Relaxed structures from a DFT study of interstitial H near the interface of amorphous Al2O3 on amorphous In3GaZn2O8

They can include metastable forms and reference structures, such as a clean host or a free molecule. Learned potentials proposed many of the starting structures, and made any amorphous part.

A periodic cell (Al52Ga10HIn30O158Zn20, charge +1), relaxed in HSE06:
271
Lattice="11 0 0 0 11 0 0 0 26.1985" pbc="T T T"
O 7.543 9.47 0.249
O 0.321 10.05 0.207
In 8.234 3.532 0.416
O 5.518 7.172 0.578
In 2.578 3.755 0.666
Zn 6.939 0.232 0.813
Zn 3.598 0.343 0.776
O 9.239 5.178 1.018
Ga 5.735 5.3 1.049
O 5.997 3.204 1.147
In 3.461 7.466 1.099
O 1.313 7.709 1.139
In 9.386 9.087 1.081
O 3.866 5.223 1.419
In 0.101 6.009 1.42
Zn 0.054 2.425 1.626
O 9.184 2.261 1.716
O 3.268 9.672 1.744
O 3.299 2.039 1.919
Zn 1.332 9.705 1.953
O 1.045 3.988 2.272
O 5.857 0.134 2.432
O 9.464 7.489 2.403
O 0.864 0.795 2.566
O 8.857 10.502 2.575
O 6.531 5.68 2.745
Zn 8.471 5.73 2.724
In 5.356 2.132 2.78
O 3.921 7.266 3.15
Zn 4.123 5.176 3.422
Ga 10.328 0.09 3.496
Ga 2.347 1.534 3.475
Zn 8.877 2.71 3.55
O 0.57 6.503 3.614
O 0.247 9.441 3.632
In 4.263 9.445 3.575
O 7.161 1.962 3.953
O 9.441 4.497 4.021
Ga 10.202 7.735 4.114
O 4.729 3.51 4.188
O 6.137 8.935 4.191
In 7.258 10.701 4.153
O 3.524 0.344 4.287
In 0.647 4.439 4.317
Zn 2.317 7.1 4.29
O 10.035 1.472 4.62
In 6.428 6.908 4.574
O 2.664 5.269 4.834
O 1.767 2.578 4.877
O 8.537 7.14 4.997
O 2.941 8.697 5.226
Zn 1.181 9.485 5.379
In 6.315 2.885 5.619
O 8.808 10.169 5.601
O 6.856 4.995 5.674
O 10.829 8.105 5.896
Zn 4.331 0.505 6.038
O 6.351 0.497 5.997
In 8.954 4.992 6.053
In 3.126 3.87 6.199
O 0.094 4.854 6.294
O 5.181 6.95 6.266
In 9.141 1.042 6.486
Zn 1.157 1.587 6.514
O 4.523 2.384 6.61
O 8.117 2.949 6.757
In 8.865 8.408 6.828
O 1.173 10.653 6.862
Zn 0.364 6.576 7.063
In 3.88 8.248 7.105
Zn 5.857 5.47 7.302
O 10.598 1.986 7.512
O 9.331 6.43 7.642
O 4.326 10.286 7.605
O 2.119 2.829 7.733
O 1.769 7.764 7.862
O 7.174 8.77 7.983
In 6.437 10.774 8.006
O 4.169 4.706 8.063
Ga 0.907 9.466 8.207
O 8.35 0.565 8.415
In 3.998 2.533 8.687
O 10.163 9.165 8.809
O 5.952 1.712 8.944
In 7.781 2.782 8.85
O 6.815 4.83 8.921
In 0.361 3.013 9.083
O 4.365 8.009 9.191
Zn 8.63 5.603 9.255
O 9.438 3.852 9.711
Zn 2.251 7.526 9.811
In 6.532 8.11 9.836
O 1.804 9.656 9.816
In 3.926 10.095 9.811
O 3.258 1.063 9.96
In 4.787 5.229 10.02
In 9.27 0.099 10.192
O 6.035 10.121 10.255
O 10.856 1.348 10.383
O 1.77 3.775 10.376
O 8.482 7.203 10.427
Ga 10.124 8.077 10.354
Zn 1.507 0.444 10.648
O 0.503 6.943 10.642
O 4.577 3.283 10.702
O 7.97 1.709 10.905
Zn 5.954 1.782 10.944
O 3.186 6.323 11.032
O 5.981 6.511 11.143
Ga 2.936 2.808 11.537
O 9.825 9.531 11.548
In 1.397 5.357 11.822
In 9.258 2.982 11.866
O 3.685 9.481 11.954
Zn 7.842 6.446 12.187
O 2.099 1.327 12.295
In 4.46 7.462 12.295
Zn 5.578 10.292 12.428
O 10.833 4.05 12.468
O 5.358 1.146 12.636
O 7.95 4.555 12.63
O 2.84 4.123 12.817
O 6.202 8.537 12.77
Ga 9.927 8.982 13.331
O 10.055 1.459 13.352
Ga 0.877 1.436 13.618
O 8.678 7.614 13.559
In 2.489 9.454 13.655
O 0.617 8.411 13.81
O 0.955 5.712 14.006
O 3.409 7.546 14.011
O 5.538 3.676 14.148
Ga 5.924 1.792 14.233
Al 7.241 4.129 14.16
Al 0.094 4.225 14.173
Zn 3.765 4.337 14.391
O 7.684 2.43 14.51
In 7.129 8.654 14.602
O 1.391 10.96 14.582
O 6.46 10.637 14.69
O 1.057 2.875 14.756
O 9.428 9.965 14.857
Al 0.75 7.091 14.994
In 9.167 1.126 15.233
O 9.766 4.466 15.296
O 7.275 5.582 15.261
O 3.1 9.382 15.733
Al 3.66 7.639 15.839
O 4.072 5.765 15.86
Al 8.937 5.914 15.886
O 10.174 7.223 15.9
O 5.669 7.664 15.918
O 5.227 1.532 15.987
O 1.949 6.887 16.248
O 3.075 3.517 16.313
Al 5.787 5.851 16.332
Al 9.778 8.953 16.317
Al 1.852 10.507 16.279
Al 6.177 0.078 16.352
Al 1.343 2.637 16.514
O 8.069 8.548 16.641
O 10.403 2.127 16.7
Al 2.48 5.22 16.715
O 7.824 0.569 16.848
O 2.079 1.118 16.922
O 0.312 9.701 16.941
Al 4.583 2.838 17.001
O 5.766 4.179 17.132
O 0.812 4.35 17.055
Al 10.08 3.814 17.16
O 5.521 9.812 17.37
O 8.76 4.996 17.461
Al 6.54 8.252 17.5
O 6.629 6.387 17.942
O 3.909 7.749 17.873
Al 7.17 4.533 18.164
O 2.615 10.239 18.243
Al 4.122 9.406 18.357
Al 7.831 1.087 18.493
O 4.21 2.032 18.511
O 2.664 5.316 18.473
O 7.384 2.776 18.617
Al 0.858 9.618 18.682
Al 2.522 1.115 18.757
O 1.434 2.608 18.812
O 10.076 3.475 19.033
Al 2.762 6.985 18.968
Al 1.25 4.393 19.122
O 1.345 7.98 19.141
O 6.378 0.428 19.223
O 6.802 8.512 19.265
O 10.187 9.091 19.291
O 9.312 0.844 19.386
O 0.08 5.704 19.41
O 0.796 0.248 19.516
Al 10.841 1.888 19.468
H 7.161 2.872 19.57
Al 7.22 6.808 19.729
O 7.462 4.855 19.917
Al 9.458 5.01 19.908
O 8.965 6.792 19.924
Al 10.696 7.414 19.873
Al 5.043 1.501 20.021
O 4.508 9.357 20.167
Al 9.472 10.318 20.288
O 3.318 0.877 20.445
Al 6.341 9.939 20.357
O 3.419 6.801 20.591
O 1.861 4.327 20.922
O 5.912 6.429 20.907
O 5.97 2.836 20.954
O 7.958 10.195 21.084
O 0.409 1.941 21.227
Al 4.805 7.785 21.338
Al 0.934 0.229 21.436
O 5.534 0.387 21.446
Al 6.109 4.678 21.372
O 2.023 9.831 21.526
Al 3.749 10.458 21.524
O 9.831 4.633 21.598
O 0.144 7.414 21.595
Al 2.942 5.519 21.688
O 10.403 10.433 21.74
O 6.149 8.816 21.986
Al 1.334 3.107 22.089
O 4.356 4.562 22.217
Al 6.507 1.675 22.349
Al 1.663 8.175 22.388
Al 0.089 5.769 22.514
O 3.589 8.34 22.589
O 8.159 2.318 22.708
Al 7.534 9.605 22.69
O 1.866 6.324 22.823
O 7.165 4.876 22.851
O 2.72 2.434 23.021
Al 8.819 4.149 22.986
O 0.599 4.065 23.329
O 3.931 10.926 23.318
O 0.983 0.441 23.416
Al 10.437 10.032 23.436
Al 4.114 3.394 23.533
O 8.961 8.927 23.479
O 6.994 0.104 23.574
O 5.558 2.391 23.696
O 9.753 5.904 23.716
Al 2.605 0.874 23.889
O 0.71 8.815 23.854
O 4.973 6.479 24.008
Al 6.506 5.788 24.242
Al 4.102 7.937 24.217
Al 8.564 1.57 24.284
Al 9.207 7.395 24.408
Al 5.375 10.826 24.351
O 9.814 0.344 24.574
O 9.332 3.382 24.61
O 7.511 7.14 24.832
O 5.348 9.121 24.816
Al 0.069 3.828 24.975
O 3.986 3.388 25.309
O 2.778 8.048 25.348
Al 0.502 0.595 25.383
O 2.314 0.604 25.56
Al 5.669 2.589 25.602
O 6.556 4.641 25.586
Al 0.977 8.4 25.62
O 7.445 1.81 25.651
O 5.17 0.774 25.839
O 10.225 7.763 25.787
Al 6.507 8.23 25.82
O 0.431 2.315 25.863
O 1.012 4.928 25.973

A periodic cell (Al52Ga10HIn30O158Zn20, net moment 1 μB), relaxed in HSE06:
271
Lattice="11 0 0 0 11 0 0 0 26.1985" pbc="T T T"
O 7.537 9.47 0.244
O 0.326 10.059 0.204
In 8.242 3.527 0.402
O 5.531 7.191 0.617
In 2.583 3.753 0.664
Zn 6.925 0.228 0.804
Zn 3.593 0.337 0.768
O 9.242 5.17 1.034
Ga 5.742 5.309 1.049
O 5.989 3.196 1.139
In 3.46 7.467 1.095
O 1.306 7.709 1.133
In 9.379 9.087 1.08
O 3.871 5.225 1.418
In 0.102 6.004 1.42
Zn 0.059 2.407 1.615
O 9.187 2.259 1.711
O 3.268 9.671 1.747
O 3.301 2.03 1.92
Zn 1.33 9.708 1.951
O 1.052 3.968 2.273
O 5.862 0.127 2.433
O 9.467 7.488 2.404
O 0.868 0.788 2.575
O 8.863 10.494 2.582
Zn 8.472 5.724 2.735
In 5.363 2.126 2.775
O 6.53 5.671 2.756
O 3.909 7.265 3.148
Zn 4.135 5.173 3.424
Ga 10.332 0.079 3.507
Ga 2.353 1.53 3.481
Zn 8.881 2.702 3.545
O 0.576 6.492 3.609
O 0.257 9.434 3.639
In 4.26 9.434 3.582
O 7.166 1.956 3.954
O 9.447 4.487 4.028
Ga 10.209 7.727 4.114
O 4.741 3.504 4.18
O 6.137 8.928 4.197
In 7.261 10.695 4.16
O 3.525 0.335 4.293
In 0.656 4.426 4.314
Zn 2.319 7.092 4.301
O 10.039 1.469 4.62
In 6.439 6.902 4.59
O 2.675 5.258 4.836
O 1.775 2.57 4.889
O 8.547 7.135 4.998
O 2.942 8.689 5.235
Zn 1.186 9.481 5.395
In 6.313 2.881 5.62
O 8.821 10.165 5.601
O 6.865 4.993 5.684
O 10.841 8.09 5.894
Zn 4.333 0.502 6.048
O 6.352 0.489 5.998
In 8.968 4.968 6.063
In 3.116 3.878 6.229
O 0.117 4.852 6.287
O 5.169 6.933 6.267
In 9.156 1.039 6.492
Zn 1.164 1.587 6.532
O 4.519 2.388 6.611
O 8.114 2.94 6.756
In 8.886 8.398 6.838
O 1.16 10.652 6.879
Zn 0.376 6.569 7.069
In 3.892 8.246 7.123
Zn 5.861 5.465 7.314
O 10.598 2.038 7.494
O 9.348 6.405 7.641
O 4.324 10.276 7.6
O 2.127 2.818 7.76
O 1.786 7.754 7.868
O 7.182 8.732 7.969
In 6.448 10.749 8.004
O 4.169 4.705 8.078
Ga 0.932 9.46 8.23
O 8.367 0.549 8.408
In 4.008 2.521 8.701
O 10.184 9.127 8.791
O 5.959 1.706 8.932
In 7.78 2.769 8.855
O 6.821 4.813 8.921
In 0.364 2.996 9.116
O 4.379 8.01 9.217
Zn 8.633 5.585 9.253
O 9.432 3.831 9.722
Zn 2.253 7.504 9.821
O 1.833 9.631 9.839
In 6.554 8.132 9.864
In 3.969 10.079 9.852
O 3.292 1.036 9.969
In 4.795 5.211 10.042
In 9.265 0.09 10.204
O 6.08 10.159 10.173
O 10.89 1.291 10.336
Ga 10.133 8.055 10.346
O 1.782 3.772 10.401
O 8.488 7.19 10.411
O 0.505 6.913 10.643
Zn 1.546 0.433 10.662
O 4.589 3.26 10.71
Zn 5.945 1.647 10.93
O 7.965 1.681 10.896
O 3.187 6.317 11.051
O 5.988 6.505 11.134
O 9.823 9.514 11.525
Ga 2.959 2.827 11.573
In 9.202 2.975 11.895
In 1.388 5.336 11.86
O 3.718 9.527 12.012
Zn 7.84 6.416 12.162
O 2.1 1.353 12.303
In 4.466 7.476 12.29
O 10.825 4.001 12.455
O 7.953 4.557 12.645
O 5.347 1.217 12.694
O 6.209 8.539 12.73
O 2.889 4.148 12.848
Zn 5.509 10.328 12.798
O 10.027 1.414 13.314
Ga 9.907 8.973 13.31
O 8.679 7.592 13.515
Ga 0.847 1.455 13.604
O 0.61 8.393 13.747
In 2.456 9.442 13.656
O 0.862 5.684 14.012
O 3.396 7.522 14.007
Ga 5.904 2.027 14.216
Al 10.952 4.222 14.182
O 5.672 3.872 14.261
Al 7.504 4.207 14.311
Zn 3.841 4.466 14.389
O 7.71 2.412 14.463
In 7.114 8.52 14.602
O 1.358 10.963 14.559
O 0.949 2.891 14.746
O 6.351 10.467 14.686
O 9.416 9.942 14.831
Al 0.735 7.098 14.958
O 9.457 4.475 15.106
In 9.15 1.087 15.221
O 7.278 5.686 15.383
O 3.06 9.378 15.721
O 5.251 1.574 15.941
O 4.044 5.771 15.913
O 10.195 7.262 15.87
Al 3.631 7.63 15.852
O 5.616 7.679 15.948
Al 8.964 5.976 15.979
O 1.914 6.881 16.217
Al 6.152 0.069 16.306
O 3.014 3.533 16.288
Al 9.759 8.97 16.31
Al 1.825 10.53 16.262
Al 5.758 5.859 16.407
Al 1.231 2.649 16.51
O 8.071 8.477 16.623
O 10.395 2.073 16.685
Al 2.375 5.199 16.703
O 7.83 0.417 16.794
O 2.059 1.146 16.879
O 0.288 9.727 16.929
Al 4.542 2.873 16.962
O 0.653 4.329 17.034
O 5.728 4.19 17.237
Al 9.779 3.606 17.359
O 5.495 9.848 17.396
Al 6.529 8.28 17.494
O 8.892 5.19 17.568
O 8.043 2.911 17.798
O 3.845 7.757 17.866
O 6.61 6.422 17.97
Al 7.261 4.475 18.115
O 2.589 10.267 18.209
Al 7.911 1.26 18.344
Al 4.08 9.411 18.338
O 4.197 2.046 18.458
O 2.537 5.317 18.455
Al 2.538 1.143 18.709
Al 0.832 9.634 18.665
O 1.43 2.592 18.793
Al 2.696 6.976 18.951
Al 1.089 4.389 19.076
O 6.454 0.638 19.153
O 10.2 3.512 19.164
O 1.318 8.018 19.162
O 6.801 8.564 19.248
O 9.355 0.869 19.304
O 10.148 9.108 19.263
O 0.029 5.776 19.447
O 0.795 0.226 19.549
Al 10.888 1.868 19.51
Al 7.193 6.833 19.696
O 7.468 4.78 19.871
Al 9.418 5.064 19.932
Al 10.649 7.459 19.903
Al 5.059 1.581 19.971
O 8.907 6.834 20.025
O 4.508 9.398 20.133
Al 9.467 10.367 20.245
Al 6.356 10.032 20.277
O 3.334 0.914 20.401
H 8.094 2.411 20.397
O 3.41 6.809 20.552
O 1.813 4.341 20.904
O 5.909 6.434 20.88
O 5.852 2.886 20.988
O 7.954 10.25 21.048
O 0.426 1.926 21.257
Al 6.102 4.683 21.334
Al 4.8 7.809 21.292
Al 0.937 0.214 21.448
O 5.554 0.412 21.377
O 2.06 9.851 21.549
Al 3.774 10.519 21.472
O 9.809 4.661 21.618
Al 2.912 5.529 21.648
O 0.124 7.459 21.617
O 10.392 10.432 21.722
O 6.137 8.84 21.954
Al 1.339 3.123 22.085
O 4.327 4.616 22.232
Al 6.481 1.723 22.309
Al 1.67 8.18 22.386
Al 0.074 5.782 22.506
O 3.594 8.288 22.583
Al 7.525 9.62 22.637
O 8.133 2.338 22.722
O 7.148 4.887 22.84
O 1.845 6.329 22.802
O 2.724 2.441 23.016
Al 8.803 4.158 22.994
O 0.594 4.067 23.33
O 3.955 10.944 23.28
O 0.986 0.436 23.422
Al 10.417 10.02 23.416
Al 4.11 3.421 23.523
O 8.94 8.929 23.451
O 6.997 0.111 23.555
O 5.55 2.403 23.695
O 9.755 5.912 23.733
Al 2.618 0.874 23.869
O 0.705 8.825 23.854
O 4.962 6.459 24.108
Al 6.507 5.784 24.245
Al 4.096 7.924 24.214
Al 8.526 1.535 24.269
Al 5.382 10.822 24.333
Al 9.197 7.408 24.396
O 9.805 0.335 24.556
O 9.323 3.384 24.615
O 7.507 7.143 24.83
O 5.338 9.12 24.808
Al 0.064 3.823 24.97
O 3.985 3.392 25.307
O 2.772 8.058 25.348
Al 0.508 0.59 25.351
O 2.326 0.6 25.542
Al 5.659 2.581 25.595
O 6.578 4.648 25.599
Al 0.97 8.411 25.617
O 7.437 1.798 25.653
O 5.165 0.764 25.826
O 10.212 7.784 25.778
Al 6.497 8.229 25.813
O 0.431 2.304 25.853
O 1.007 4.918 25.979

A periodic cell (Al52Ga10HIn30O158Zn20, charge -1), relaxed in HSE06:
271
Lattice="11 0 0 0 11 0 0 0 26.1985" pbc="T T T"
O 7.557 9.502 0.228
O 0.339 10.069 0.202
In 8.223 3.531 0.432
In 2.612 3.772 0.665
O 5.569 7.282 0.69
Zn 6.94 0.243 0.794
Zn 3.587 0.339 0.768
O 6.005 3.142 1.105
O 9.292 5.134 1.089
Ga 5.773 5.404 1.058
In 3.47 7.495 1.101
O 1.307 7.726 1.139
In 9.391 9.097 1.061
O 3.909 5.25 1.421
In 0.119 6.02 1.395
Zn 0.068 2.431 1.596
O 9.196 2.251 1.718
O 3.27 9.682 1.761
O 3.317 2.032 1.93
Zn 1.33 9.713 1.946
O 1.084 3.977 2.268
O 5.882 0.123 2.441
O 9.47 7.509 2.407
O 0.876 0.807 2.576
O 8.878 10.49 2.592
In 5.382 2.127 2.768
O 6.555 5.673 2.777
Zn 8.501 5.734 2.753
O 3.916 7.276 3.157
Zn 4.152 5.175 3.426
Ga 10.348 0.093 3.5
Ga 2.364 1.538 3.485
Zn 8.898 2.699 3.552
O 0.583 6.501 3.61
O 0.273 9.447 3.648
In 4.274 9.441 3.588
O 7.18 1.958 3.963
O 9.463 4.479 4.049
Ga 10.22 7.742 4.111
O 4.761 3.503 4.176
O 6.144 8.936 4.226
In 7.276 10.699 4.164
O 3.526 0.335 4.305
In 0.669 4.437 4.305
Zn 2.326 7.096 4.3
O 10.046 1.462 4.637
In 6.456 6.908 4.601
O 2.691 5.261 4.836
O 1.781 2.577 4.896
O 8.561 7.138 5.004
O 2.948 8.69 5.245
Zn 1.198 9.492 5.401
In 6.317 2.882 5.625
O 8.817 10.166 5.625
O 6.88 4.992 5.693
O 10.849 8.098 5.896
O 6.364 0.502 6.014
Zn 4.343 0.502 6.054
In 8.984 4.955 6.077
In 3.106 3.888 6.246
O 0.142 4.856 6.288
O 5.177 6.925 6.269
In 9.155 1.04 6.51
Zn 1.16 1.599 6.541
O 4.514 2.393 6.614
O 8.113 2.94 6.774
In 8.895 8.396 6.851
O 1.162 10.661 6.89
Zn 0.385 6.574 7.066
In 3.899 8.238 7.124
Zn 5.872 5.462 7.319
O 10.593 2.06 7.499
O 9.357 6.394 7.648
O 4.338 10.265 7.597
O 2.123 2.825 7.78
O 1.792 7.753 7.874
O 7.19 8.728 7.984
In 6.456 10.746 8.017
O 4.169 4.708 8.074
Ga 0.931 9.461 8.233
O 8.372 0.556 8.436
In 4.009 2.51 8.706
O 10.185 9.107 8.776
In 7.782 2.776 8.878
O 6.82 4.815 8.929
O 5.965 1.711 8.952
In 0.355 2.999 9.138
O 4.395 7.992 9.213
Zn 8.635 5.583 9.263
O 9.429 3.835 9.754
Zn 2.225 7.505 9.833
O 1.825 9.618 9.846
In 3.969 10.055 9.848
O 3.299 1.002 9.936
In 6.551 8.127 9.883
In 4.768 5.224 10.037
In 9.256 0.115 10.242
O 6.079 10.155 10.176
O 10.908 1.276 10.328
Ga 10.117 8.063 10.346
O 1.747 3.805 10.431
O 8.478 7.187 10.416
Zn 1.569 0.439 10.67
O 4.56 3.268 10.705
O 0.481 6.919 10.662
Zn 5.929 1.655 10.947
O 7.961 1.7 10.931
O 3.165 6.324 11.046
O 5.978 6.486 11.144
O 9.814 9.522 11.523
Ga 2.942 2.886 11.601
In 1.354 5.364 11.906
In 9.187 2.981 11.971
O 3.696 9.51 12.004
Zn 7.83 6.422 12.178
O 2.112 1.39 12.295
In 4.456 7.455 12.303
O 10.808 4.008 12.534
O 5.326 1.204 12.697
O 7.952 4.575 12.697
O 6.198 8.538 12.706
Zn 5.476 10.316 12.775
O 2.891 4.203 12.868
O 10.059 1.425 13.33
Ga 9.894 8.978 13.315
O 8.658 7.61 13.499
Ga 0.882 1.479 13.626
In 2.44 9.417 13.661
O 0.585 8.389 13.771
O 0.841 5.711 14.03
O 3.376 7.511 14.001
O 5.611 3.792 14.225
Ga 5.899 1.944 14.256
Al 7.371 4.18 14.302
Al 10.993 4.222 14.267
O 7.709 2.404 14.426
Zn 3.803 4.393 14.465
O 1.375 10.968 14.546
In 7.09 8.529 14.593
O 6.308 10.488 14.664
O 1.045 2.905 14.766
O 9.387 9.946 14.815
Al 0.695 7.106 15.005
In 9.184 1.112 15.236
O 9.565 4.433 15.311
O 7.273 5.64 15.377
O 3.053 9.369 15.714
O 4.033 5.764 15.92
O 10.145 7.254 15.898
Al 3.627 7.621 15.852
O 5.595 7.668 15.898
O 5.279 1.551 16.015
Al 8.915 5.958 16.075
O 1.905 6.883 16.228
Al 6.165 0.029 16.316
Al 9.712 8.979 16.305
Al 1.834 10.532 16.257
O 3.056 3.511 16.365
Al 5.756 5.846 16.44
Al 1.294 2.631 16.566
O 8.025 8.476 16.604
O 7.867 0.35 16.736
O 10.497 2.042 16.661
Al 2.389 5.2 16.723
O 2.142 1.127 16.878
O 0.274 9.716 16.869
O 0.693 4.351 16.998
Al 4.54 2.804 17.083
Al 9.83 3.653 17.201
O 5.716 4.17 17.187
O 5.46 9.822 17.367
O 8.196 2.844 17.504
Al 6.486 8.269 17.494
O 8.822 5.183 17.66
O 3.816 7.76 17.851
O 6.516 6.484 17.954
Al 7.945 1.268 18.245
Al 7.218 4.162 18.176
O 2.556 10.245 18.233
Al 4.056 9.409 18.332
O 2.532 5.322 18.468
O 4.171 1.907 18.6
Al 0.774 9.621 18.606
O 1.416 2.606 18.723
Al 2.475 1.11 18.772
H 6.439 2.759 18.852
Al 2.655 6.992 18.937
O 6.59 0.476 19.079
O 10.194 3.546 19.079
Al 1.065 4.4 19.065
O 1.264 8.019 19.12
O 10.09 9.137 19.219
O 9.283 0.97 19.341
O 6.767 8.556 19.251
O 0.68 0.242 19.384
O 0.02 5.801 19.42
Al 10.833 1.913 19.462
Al 7.158 6.801 19.645
Al 5.523 1.765 19.797
Al 9.385 5.091 19.82
O 7.446 4.784 19.857
Al 10.603 7.481 19.881
O 8.876 6.855 19.975
O 4.471 9.432 20.117
Al 9.474 10.435 20.228
Al 6.361 10.023 20.258
O 3.392 6.821 20.525
O 2.789 0.877 20.619
O 1.808 4.326 20.879
O 5.912 6.452 20.904
O 5.962 2.928 21.128
O 7.962 10.285 21.051
Al 1.099 0.231 21.224
O 5.445 0.525 21.213
O 0.373 1.931 21.198
Al 4.782 7.831 21.269
Al 6.138 4.715 21.376
Al 3.727 10.588 21.41
O 9.763 4.692 21.547
O 2.052 9.728 21.537
Al 2.903 5.526 21.619
O 0.091 7.455 21.592
O 10.498 10.478 21.634
O 6.112 8.899 21.922
Al 1.324 3.088 22.043
O 4.323 4.647 22.246
Al 6.47 1.702 22.376
Al 0.038 5.776 22.434
Al 1.655 8.145 22.368
O 3.607 8.17 22.611
Al 7.532 9.637 22.616
O 8.147 2.343 22.739
O 1.805 6.292 22.767
O 7.165 4.915 22.889
Al 8.82 4.175 22.962
O 2.703 2.486 23.061
O 3.941 10.942 23.233
O 0.525 4.032 23.275
Al 10.506 10.109 23.334
O 8.983 9.001 23.411
O 6.886 0.109 23.469
O 0.985 0.423 23.46
Al 4.107 3.453 23.539
O 5.535 2.416 23.739
O 9.754 5.937 23.7
Al 2.613 0.884 23.843
O 0.696 8.81 23.843
Al 4.095 7.859 24.234
Al 8.626 1.646 24.295
Al 6.562 5.814 24.294
O 4.971 6.396 24.268
Al 9.239 7.469 24.335
Al 5.337 10.774 24.303
O 9.817 0.369 24.546
O 9.329 3.418 24.634
O 7.533 7.227 24.785
O 5.317 9.092 24.803
Al 0.086 3.832 24.945
Al 0.528 0.599 25.333
O 4.007 3.4 25.336
O 2.768 8.043 25.36
O 2.354 0.621 25.534
O 7.453 1.792 25.632
Al 5.636 2.496 25.603
Al 0.968 8.419 25.599
O 6.695 4.78 25.714
O 5.168 0.708 25.819
O 0.441 2.316 25.847
O 10.217 7.779 25.775
Al 6.512 8.261 25.806
O 1.034 4.923 25.958
